Relaxed crystal structures

Co5BeGa4 (P4/mmm), relaxed in r2SCAN:
{"group": "P4/mmm", "cell": {"a": 2.777, "c": 14.359}, "sites": [["Co", "1a", 0, 0, 0], ["Co", "2g", 0, 0, 0.2073], ["Co", "2g", 0, 0, 0.413], ["Be", "1d", 0.5, 0.5, 0.5], ["Ga", "2h", 0.5, 0.5, 0.1043], ["Ga", "2h", 0.5, 0.5, 0.3131]]}

WCo2Be (Fm-3m), relaxed in r2SCAN:
{"group": "Fm-3m", "cell": {"a": 5.662}, "sites": [["Co", "8c", 0.25, 0.25, 0.25], ["W", "4a", 0, 0, 0], ["Be", "4b", 0.5, 0.5, 0.5]]}

Co3GaB (Pm-3m), relaxed in r2SCAN:
{"group": "Pm-3m", "cell": {"a": 3.76}, "sites": [["Ga", "1a", 0, 0, 0], ["B", "1b", 0.5, 0.5, 0.5], ["Co", "3c", 0, 0.5, 0.5]]}
